Relaxed structures: I4/mmm In(101) on Fd-3m Pd13Te3(111)

7 cells of In(101) on 1 of Pd13Te3(111), with [12-1] along [10-1]; the film is strained by +3.0% and +2.4% in the plane and −4.5% along its normal. The learned potential PET-MAD placed the film on the substrate, for up to three pairs of terminations. DFT then relaxed up to 6 Å on each side of the interface, with the rest of the substrate held and the rest of the film rigid, and the same atoms of each slab alone.

The interface (35 In, 52 Pd and 12 Te atoms), relaxed in r2SCAN+rVV10:
99
Lattice="9.0118 0 0 -4.5059 7.8044 0 0 0 40.32" pbc="T T F"
Pd 0 2.679 7.365
Pd -2.192 6.479 7.364
Pd 2.201 6.478 7.367
Te 4.511 0.044 7.965
Te 2.291 3.887 7.964
Te 6.726 3.892 7.967
Pd 0.005 0.01 8.132
Pd 2.326 1.346 8.732
Pd 6.694 1.346 8.731
Pd 4.505 5.132 8.735
Pd 0.002 5.209 8.854
Pd 4.511 2.604 9.941
Pd 0.004 2.399 9.964
Pd -2.429 6.608 9.966
Pd 2.43 6.611 9.968
Pd -2.153 3.959 10.597
Pd 2.161 3.959 10.593
Pd -0.001 7.697 10.595
Te 0.001 0.001 10.753
Pd 2.266 1.312 11.628
Pd 6.747 1.313 11.629
Te 0.002 5.202 11.631
Pd 4.508 5.191 11.631
Te 4.506 2.602 12.554
Pd 0 2.734 12.648
Pd -2.138 6.437 12.648
Pd 2.138 6.437 12.648
Pd 0 0 13.242
Pd 4.506 0.218 13.396
Pd 2.442 3.793 13.396
Pd 6.57 3.793 13.396
Pd 0 5.203 14.393
Pd 2.138 1.234 14.487
Pd 6.874 1.234 14.487
Pd 4.506 5.336 14.487
Te 0 2.602 15.313
Pd 4.506 2.602 15.313
Te -2.253 6.504 15.313
Te 2.253 6.504 15.313
Pd -2.22 3.978 16.07
Pd 2.235 3.965 16.074
Pd 0.001 7.638 16.178
Pd -0.006 0.018 16.259
Pd 2.493 1.462 17.221
Pd 6.551 1.463 17.198
Pd 0.013 5.027 17.189
Pd 4.504 5.184 17.254
Pd 0.019 2.278 18.044
Pd -2.221 6.631 18.046
Pd 2.227 6.646 18.014
Te 4.539 2.792 18.091
Pd -2.094 3.913 18.873
Pd 2.131 3.913 18.865
Pd 4.502 0.351 19.013
Te 4.504 7.558 19.063
Te 0.007 5.644 19.606
Pd 2.065 1.23 20.017
Pd 6.928 1.258 19.996
Pd 4.537 4.869 20.043
Pd 0.013 3.078 20.744
Pd 2.286 6.266 20.922
Pd -2.237 6.218 21.057
Pd 4.504 1.859 21.364
In 2.52 3.625 21.507
In 6.521 3.582 21.536
Pd -0.031 0.408 21.778
In 6.407 0.447 22.637
In 2.576 0.497 22.652
In -0.024 5.685 22.821
In 4.502 5.726 22.755
In 0.063 2.579 23.409
In 4.566 2.874 24.003
In 2.094 4.843 24.943
In 3.885 7.679 25.131
In -2.315 6.176 25.234
In 0.536 7.792 25.283
In 2.162 1.674 25.425
In 7.165 3.153 25.473
In 3.021 0.221 27.912
In -0.197 1.336 27.912
In 5.596 2.451 27.912
In 2.378 3.566 27.912
In -0.841 4.681 27.912
In 4.952 5.796 27.912
In 1.734 6.911 27.912
In 6.873 0.969 30.433
In 3.655 2.084 30.433
In 0.436 3.199 30.433
In 6.23 4.314 30.433
In 3.011 5.429 30.433
In -0.207 6.544 30.433
In -3.426 7.659 30.433
In 4.938 0.612 33.066
In 1.719 1.727 33.066
In -1.5 2.842 33.066
In 4.294 3.957 33.066
In 1.075 5.072 33.066
In -2.143 6.187 33.066
In 3.65 7.302 33.066

The slab of Fd-3m Pd13Te3(111) alone (52 Pd and 12 Te atoms), relaxed in r2SCAN+rVV10:
64
Lattice="9.0118 0 0 -4.5059 7.8044 0 0 0 28" pbc="T T F"
Pd 0 2.679 6.959
Pd -2.192 6.479 6.959
Pd 2.201 6.478 6.962
Te 4.511 0.044 7.559
Te 2.291 3.887 7.559
Te 6.726 3.892 7.562
Pd 0.005 0.01 7.726
Pd 2.326 1.346 8.326
Pd 6.694 1.346 8.326
Pd 4.505 5.132 8.33
Pd 0.002 5.209 8.449
Pd 4.511 2.604 9.536
Pd 0.004 2.399 9.559
Pd -2.429 6.608 9.561
Pd 2.43 6.611 9.563
Pd -2.153 3.959 10.191
Pd 2.161 3.959 10.188
Pd -0.001 7.697 10.189
Te 0.001 0.001 10.347
Pd 2.266 1.312 11.223
Pd 6.747 1.313 11.223
Te 0.002 5.202 11.226
Pd 4.508 5.191 11.226
Te 4.506 2.602 12.148
Pd 0 2.734 12.242
Pd -2.138 6.437 12.242
Pd 2.138 6.437 12.242
Pd 0 0 12.836
Pd 4.506 0.218 12.991
Pd 2.442 3.793 12.991
Pd 6.57 3.793 12.991
Pd 0 5.203 13.988
Pd 2.138 1.234 14.082
Pd 6.874 1.234 14.082
Pd 4.506 5.336 14.082
Te 0 2.602 14.907
Pd 4.506 2.602 14.907
Te -2.253 6.504 14.907
Te 2.253 6.504 14.907
Pd 9.01 0 15.811
Pd -2.112 3.987 15.767
Pd 2.113 3.981 15.783
Pd -0.003 7.637 15.768
Pd 2.449 1.411 16.787
Pd 6.573 1.406 16.776
Pd 4.505 4.972 16.787
Pd -0.003 5.201 17.133
Pd 0.007 2.489 17.528
Pd 2.35 6.549 17.528
Pd -2.351 6.556 17.537
Te 4.516 2.59 17.645
Te 4.503 7.8 18.55
Pd 2.255 3.897 18.701
Pd 6.758 3.901 18.702
Pd -0.005 7.797 18.705
Pd 2.133 1.227 19.497
Pd 6.873 1.228 19.494
Pd 4.505 5.334 19.497
Te -0.013 5.203 19.689
Pd 4.496 2.6 20.1
Pd -0.009 2.719 20.242
Pd 2.14 6.441 20.242
Pd -2.161 6.444 20.257
Pd 8.997 0.001 21.027

The strained slab of I4/mmm In(101) alone (35 In atoms), relaxed in r2SCAN+rVV10:
35
Lattice="9.0118 0 0 -4.5059 7.8044 0 0 0 24" pbc="T T F"
In 7.147 0.52 6.831
In 3.928 1.635 6.831
In 0.71 2.75 6.831
In 6.503 3.865 6.831
In 3.284 4.98 6.831
In 0.066 6.095 6.831
In -3.152 7.21 6.831
In 5.142 0.295 9.431
In 1.924 1.41 9.431
In -1.295 2.525 9.431
In 4.499 3.64 9.431
In 1.28 4.755 9.431
In -1.938 5.87 9.431
In 3.855 6.985 9.431
In 3.137 0.016 11.995
In -0.082 1.131 11.995
In 5.712 2.245 11.995
In 2.493 3.36 11.995
In -0.725 4.475 11.995
In 5.068 5.59 11.995
In 1.849 6.705 11.995
In 6.989 0.764 14.516
In 3.77 1.879 14.516
In 0.552 2.994 14.516
In 6.345 4.109 14.516
In 3.127 5.224 14.516
In -0.092 6.339 14.516
In -3.31 7.453 14.516
In 5.053 0.407 17.15
In 1.835 1.522 17.15
In -1.384 2.637 17.15
In 4.409 3.751 17.15
In 1.191 4.866 17.15
In -2.028 5.981 17.15
In 3.766 7.096 17.15

The interface (35 In, 52 Pd and 12 Te atoms), relaxed in r2SCAN+rVV10:
99
Lattice="9.0118 0 0 -4.5059 7.8044 0 0 0 40.32" pbc="T T F"
Pd 0.006 2.636 7.446
Pd 4.512 2.607 7.441
Pd -2.228 6.501 7.448
Pd 2.244 6.498 7.445
Te -2.241 3.914 7.928
Te 2.255 3.911 7.931
Te 0.009 7.799 7.928
Pd 0.005 0.01 8.218
Pd 2.339 1.351 8.784
Pd 6.684 1.353 8.788
Pd 4.511 5.118 8.787
Pd 0.005 5.207 8.958
Pd 0.005 2.393 10.049
Pd 4.508 2.605 10.12
Pd -2.43 6.61 10.052
Pd 2.438 6.613 10.052
Pd -2.158 3.956 10.606
Pd 2.164 3.959 10.607
Pd 0.003 7.702 10.605
Te 0.004 0 10.832
Pd 2.267 1.31 11.703
Pd 6.749 1.312 11.704
Te 0.001 5.203 11.695
Pd 4.508 5.191 11.706
Te 4.506 2.602 12.633
Pd 0 2.734 12.727
Pd -2.138 6.437 12.727
Pd 2.138 6.437 12.727
Pd 0 0 13.321
Pd 4.506 0.218 13.476
Pd 2.442 3.793 13.476
Pd 6.57 3.793 13.476
Pd 0 5.203 14.473
Pd 2.138 1.234 14.566
Pd 6.874 1.234 14.566
Pd 4.506 5.336 14.566
Te 0 2.602 15.392
Pd 4.506 2.602 15.392
Te -2.253 6.504 15.392
Te 2.253 6.504 15.392
Pd 2.192 3.942 16.208
Pd -2.172 3.955 16.188
Pd 0.008 7.701 16.213
Pd 9.005 0.001 16.416
Pd 0.012 5.179 17.245
Pd 2.428 1.389 17.291
Pd 6.614 1.404 17.289
Pd 4.511 5.024 17.314
Pd 0.031 2.47 18.126
Te 4.517 2.596 18.078
Pd -2.332 6.574 18.111
Pd 2.341 6.576 18.107
Pd -2.236 3.922 19.037
Pd 4.499 0.01 19.113
Pd 2.276 3.923 19.097
Te 4.501 7.78 19.143
Te 0.008 5.211 19.706
Pd 2.136 1.268 20.039
Pd 6.867 1.299 20.045
Pd 4.557 5.294 20.082
Pd 4.486 2.583 20.728
Pd 2.169 6.465 21.122
Pd 0.035 2.813 21.163
Pd -2.108 6.481 21.177
In 6.58 3.837 21.777
In 2.455 3.871 21.835
In 4.546 0.184 21.86
In 7.51 0.929 22.595
In 1.562 0.96 22.621
In 4.537 6.094 22.632
In -0.012 5.18 23.172
In 4.468 2.62 23.936
In 0.685 7.542 25.031
In 1.507 3.271 25.058
In -2.329 4.538 25.12
In 3.537 5.858 25.337
In -2.509 7.769 25.332
In 7.809 1.541 25.391
In 5.712 1.036 27.834
In 2.494 2.151 27.834
In -0.725 3.266 27.834
In 5.069 4.381 27.834
In 1.85 5.496 27.834
In -1.368 6.611 27.834
In 4.425 7.726 27.834
In 3.771 0.67 30.355
In 0.553 1.785 30.355
In 6.346 2.9 30.355
In 3.127 4.014 30.355
In -0.091 5.129 30.355
In -3.309 6.244 30.355
In 2.484 7.359 30.355
In 1.835 0.313 32.989
In 7.629 1.428 32.989
In 4.41 2.542 32.989
In 1.192 3.657 32.989
In -2.027 4.772 32.989
In 3.766 5.887 32.989
In 0.548 7.002 32.989

The slab of Fd-3m Pd13Te3(111) alone (52 Pd and 12 Te atoms), relaxed in r2SCAN+rVV10:
64
Lattice="9.0118 0 0 -4.5059 7.8044 0 0 0 26.88" pbc="T T F"
Pd 0.006 2.636 6.849
Pd 4.512 2.607 6.844
Pd 2.244 6.498 6.848
Pd -2.228 6.501 6.851
Te -2.241 3.914 7.331
Te 2.255 3.911 7.335
Te 0.009 7.799 7.331
Pd 0.005 0.01 7.622
Pd 2.339 1.351 8.187
Pd 6.684 1.353 8.191
Pd 4.511 5.118 8.19
Pd 0.005 5.207 8.361
Pd 0.005 2.393 9.452
Pd 4.508 2.605 9.524
Pd -2.43 6.61 9.455
Pd 2.438 6.613 9.455
Pd -2.158 3.956 10.009
Pd 2.164 3.959 10.01
Pd 0.003 7.702 10.008
Te 0.004 0 10.235
Pd 2.267 1.31 11.107
Pd 6.749 1.312 11.107
Te 0.001 5.203 11.098
Pd 4.508 5.191 11.109
Te 4.506 2.602 12.036
Pd 0 2.734 12.13
Pd -2.138 6.437 12.13
Pd 2.138 6.437 12.13
Pd 0 0 12.724
Pd 4.506 0.218 12.879
Pd 2.442 3.793 12.879
Pd 6.57 3.793 12.879
Pd 0 5.203 13.876
Pd 2.138 1.234 13.97
Pd 6.874 1.234 13.97
Pd 4.506 5.336 13.97
Te 0 2.602 14.795
Pd 4.506 2.602 14.795
Te -2.253 6.504 14.795
Te 2.253 6.504 14.795
Pd -2.118 3.986 15.638
Pd 2.124 3.976 15.649
Pd -0.006 7.644 15.638
Pd -4.501 7.8 15.841
Pd 2.445 1.409 16.676
Pd 6.574 1.405 16.659
Pd 4.506 4.977 16.677
Pd -0.003 5.202 16.969
Pd 0.003 2.476 17.387
Pd -2.369 6.567 17.394
Pd 2.36 6.559 17.388
Te 4.516 2.592 17.503
Pd 2.25 3.899 18.538
Pd 6.754 3.903 18.551
Pd -0.008 7.799 18.551
Te 4.498 7.803 18.736
Pd 2.147 1.247 19.379
Pd 6.848 1.243 19.368
Pd 4.494 5.313 19.381
Te -0.008 5.2 19.503
Pd 4.49 2.604 19.97
Pd -0.015 2.736 20.05
Pd 2.121 6.44 20.05
Pd -2.139 6.433 20.059

The interface (35 In, 52 Pd and 12 Te atoms), relaxed in r2SCAN+rVV10:
99
Lattice="9.0118 0 0 -4.5059 7.8044 0 0 0 40.32" pbc="T T F"
Pd -2.143 3.969 7.342
Pd 2.152 3.972 7.342
Pd 0.007 7.681 7.343
Pd 0.009 0.009 7.351
Te 0.003 5.204 7.874
Pd 2.34 1.354 8.002
Pd 6.685 1.353 8.004
Pd 4.511 5.117 8
Te 4.511 2.607 8.632
Pd 0.005 2.599 8.829
Pd -2.252 6.513 8.825
Pd 2.263 6.513 8.827
Te -4.504 7.802 9.831
Pd 4.509 0.141 9.987
Pd 2.373 3.837 9.986
Pd 6.643 3.836 9.986
Pd 0.002 5.205 10.411
Pd 2.056 1.187 10.714
Pd 6.962 1.188 10.716
Pd 4.509 5.431 10.714
Pd 4.508 2.605 11.564
Pd 0.002 2.76 11.745
Pd -2.116 6.426 11.744
Pd 2.116 6.426 11.744
Pd 0 0 12.576
Te 4.506 0 12.576
Te -2.253 3.902 12.576
Te 2.253 3.902 12.576
Pd 2.368 1.367 13.402
Pd 6.644 1.367 13.402
Pd 4.506 5.07 13.402
Pd 0 5.203 13.496
Pd 0 2.383 14.493
Pd -2.442 6.613 14.493
Pd 2.442 6.613 14.493
Pd 4.506 2.602 14.648
Pd -2.138 3.969 15.242
Pd 2.138 3.969 15.242
Pd 0 7.672 15.242
Te 0 0 15.336
Te -0.02 5.221 16.224
Pd 2.275 1.252 16.326
Pd 6.776 1.374 16.295
Pd 4.41 5.199 16.281
Pd 2.023 6.577 17.15
Te 4.506 2.586 17.188
Pd 0.122 2.791 17.15
Pd -2.237 6.274 17.167
Pd 0.01 0.084 17.92
Pd 4.276 0.206 18.14
Pd 2.497 3.922 18.115
Pd 6.635 3.62 18.187
Pd -0.102 5.187 18.985
Pd 6.652 0.986 19.238
Pd 4.691 5.321 19.152
Pd 2.148 1.558 19.414
Te -0.248 2.484 19.681
Te 2.276 6.164 19.663
Te -2.23 6.774 19.691
Pd 4.573 2.735 20.183
Pd 0.145 7.508 20.994
Pd -1.871 4.255 21.053
Pd 4.138 7.638 21.058
Pd 2.154 4.04 21.489
In 6.364 1.7 21.929
In 4.719 4.946 21.902
In 2.923 1.532 22.05
In 1.938 6.54 22.783
In -0.097 3.387 22.939
In -1.335 6.246 22.933
In 0.564 0.068 23.526
In 2.903 3.98 24.308
In 6.392 2.361 24.934
In 3.604 0.996 25.16
In 5.603 5.268 25.204
In 0.057 5.57 25.445
In 2.773 7.292 25.478
In 0.631 2.236 25.572
In 2.053 0.641 27.934
In 7.847 1.756 27.934
In 4.628 2.871 27.934
In 1.41 3.986 27.934
In -1.809 5.101 27.934
In 3.984 6.216 27.934
In 0.766 7.331 27.934
In 0.112 0.275 30.455
In 5.905 1.389 30.455
In 2.687 2.504 30.455
In -0.532 3.619 30.455
In 5.262 4.734 30.455
In 2.043 5.849 30.455
In -1.175 6.964 30.455
In 3.97 1.032 33.089
In 0.751 2.147 33.089
In 6.544 3.262 33.089
In 3.326 4.377 33.089
In 0.107 5.492 33.089
In -3.111 6.607 33.089
In 2.682 7.722 33.089

The slab of Fd-3m Pd13Te3(111) alone (52 Pd and 12 Te atoms), relaxed in r2SCAN+rVV10:
64
Lattice="9.0118 0 0 -4.5059 7.8044 0 0 0 26.88" pbc="T T F"
Pd -2.143 3.969 6.845
Pd 2.152 3.972 6.844
Pd 0.007 7.681 6.845
Pd 0.009 0.009 6.854
Te 0.003 5.204 7.376
Pd 2.34 1.354 7.504
Pd 6.685 1.353 7.506
Pd 4.511 5.117 7.502
Te 4.511 2.607 8.134
Pd 0.005 2.599 8.331
Pd -2.252 6.513 8.328
Pd 2.263 6.513 8.33
Te -4.504 7.802 9.333
Pd 4.509 0.141 9.489
Pd 2.373 3.837 9.488
Pd 6.643 3.836 9.488
Pd 0.002 5.205 9.913
Pd 2.056 1.187 10.217
Pd 6.962 1.188 10.218
Pd 4.509 5.431 10.217
Pd 4.508 2.605 11.066
Pd 0.002 2.76 11.247
Pd -2.116 6.426 11.246
Pd 2.116 6.426 11.246
Pd 0 0 12.079
Te 4.506 0 12.079
Te -2.253 3.902 12.079
Te 2.253 3.902 12.079
Pd 2.368 1.367 12.905
Pd 6.644 1.367 12.905
Pd 4.506 5.07 12.905
Pd 0 5.203 12.999
Pd 0 2.383 13.995
Pd -2.442 6.613 13.995
Pd 2.442 6.613 13.995
Pd 4.506 2.602 14.15
Pd -2.138 3.969 14.744
Pd 2.138 3.969 14.744
Pd 0 7.672 14.744
Te 0 0 14.838
Pd 2.211 1.284 15.778
Pd 6.776 1.29 15.787
Te -0.004 5.205 15.794
Pd 4.499 5.246 15.777
Te 4.484 2.611 16.65
Pd -0.014 2.714 16.872
Pd -2.177 6.458 16.888
Pd 2.148 6.457 16.872
Pd 8.984 0.014 17.337
Pd 4.498 0.221 17.393
Pd 2.426 3.801 17.414
Pd 6.561 3.795 17.392
Pd -0.006 5.204 18.563
Pd 2.175 1.251 18.683
Pd 6.819 1.263 18.693
Pd 4.508 5.291 18.683
Pd 4.498 2.602 19.279
Te -0.004 2.611 19.544
Te -2.273 6.512 19.548
Te 2.24 6.498 19.544
Pd 8.988 0.011 20.023
Pd -2.249 3.931 20.015
Pd 2.227 3.914 20.036
Pd -0.026 7.781 20.015
